Relaxed point defects in Ge3MoTe3O2F16 (C2)

Each is one defect in a periodic cell, named by the atoms that it adds and removes. Nearby atoms may have rearranged, and its site needn't be the most stable one. Unless it was free, the lattice is the bulk crystal's, which may come from another functional.

One Te vacancy (F64Ge12Mo4O8Te11), relaxed in r2SCAN+rVV10:
99
Lattice="0 9.8458 0 5.9846 0 -8.8923 -5.0046 0 -17.7842" pbc="T T T"
F 1.357 1.371 -24.595
F -0.253 9.177 -24.554
F 1.217 6.5 -24.546
Te -0.342 4.533 -23.94
Mo 1.3 9.593 -23.107
O 0.939 8.134 -22.371
F 0.087 0.891 -22.297
Te -1.824 6.405 -22.341
Te -1.914 2.876 -22.148
O 1.672 5.066 -22.148
F -1.321 8.695 -20.172
F -2.197 1.344 -20.07
Te -2.058 4.751 -20.111
F 0.588 2.069 -19.798
F 2.249 3.953 -19.765
F 0.619 6.593 -19.806
F 2.218 8.704 -19.825
Ge -2.192 9.73 -19.074
Ge 1.896 7.29 -18.862
Ge 1.993 2.297 -18.82
F -0.913 0.325 -18.017
F -2.431 3.11 -17.954
F -3.414 0.735 -17.86
F -2.479 8.169 -17.919
F -4.952 2.752 -17.787
F -3.483 5.794 -17.834
F -4.986 7.902 -17.759
F 1.868 1.003 -17.689
F 0.977 3.394 -17.662
F 1.942 5.746 -17.714
F -0.596 5.426 -17.6
F 0.95 8.07 -17.645
Ge -3.431 2.31 -16.767
Ge -3.568 7.149 -16.78
Ge 0.674 4.953 -16.535
F -2.124 1.66 -15.819
F -3.784 3.723 -15.781
F -2.201 6.821 -15.765
F -3.698 8.791 -15.815
F 3.843 1.607 -15.657
F 2.172 4.334 -15.666
F 3.841 6.375 -15.733
F -0.291 3.911 -15.504
F 0.67 6.348 -15.485
Te -0.427 8.995 -15.205
Te 0.883 1.492 -14.877
Te 2.193 8.995 -14.554
Mo 3.777 4.759 -14.208
O -3.212 0.2 -13.521
O 3.3 3.327 -13.481
F 2.674 6.03 -13.434
O 4.264 0.189 -13.183
O -2.329 3.308 -13.202
F -1.68 5.976 -13.235
Mo -2.834 4.737 -12.492
Te -1.13 8.953 -12.096
Te 0.095 1.497 -11.817
Te 1.491 9.059 -11.453
F 1.296 3.922 -11.205
F 0.34 6.361 -11.208
F -1.177 4.335 -11.057
F -2.825 1.602 -11.012
F -2.861 6.354 -10.99
F 4.763 3.738 -10.89
F 4.716 8.771 -10.882
F 3.122 1.646 -10.837
F 3.145 6.822 -10.841
Ge 0.311 4.952 -10.191
Ge 4.452 2.338 -9.946
Ge 4.563 7.118 -9.886
F -0.002 3.39 -9.067
F 1.555 5.379 -9.06
F 0.064 8.061 -9.062
F -0.858 0.994 -8.973
F -0.959 5.743 -9.005
F -2.503 3 -8.906
F -2.489 7.761 -8.919
F 4.467 0.747 -8.807
F 3.512 8.232 -8.769
F 1.943 0.398 -8.666
F 3.538 3.102 -8.672
F 4.411 5.864 -8.698
Ge -1.04 2.322 -7.895
Ge -0.958 7.308 -7.891
Ge 3.231 9.778 -7.621
F -1.279 3.973 -6.974
F 0.416 2.177 -6.921
F 0.36 6.595 -6.934
F -1.197 8.704 -6.884
F 3.247 1.377 -6.602
F 2.323 8.751 -6.548
Te 1.836 4.573 -6.32
O -0.68 5.062 -4.674
F 0.963 0.913 -4.332
O 0.145 8.147 -4.299
Mo -0.259 9.591 -3.559
F -0.349 1.352 -2.067
F -0.246 6.452 -2.052
F 1.271 9.166 -2.08
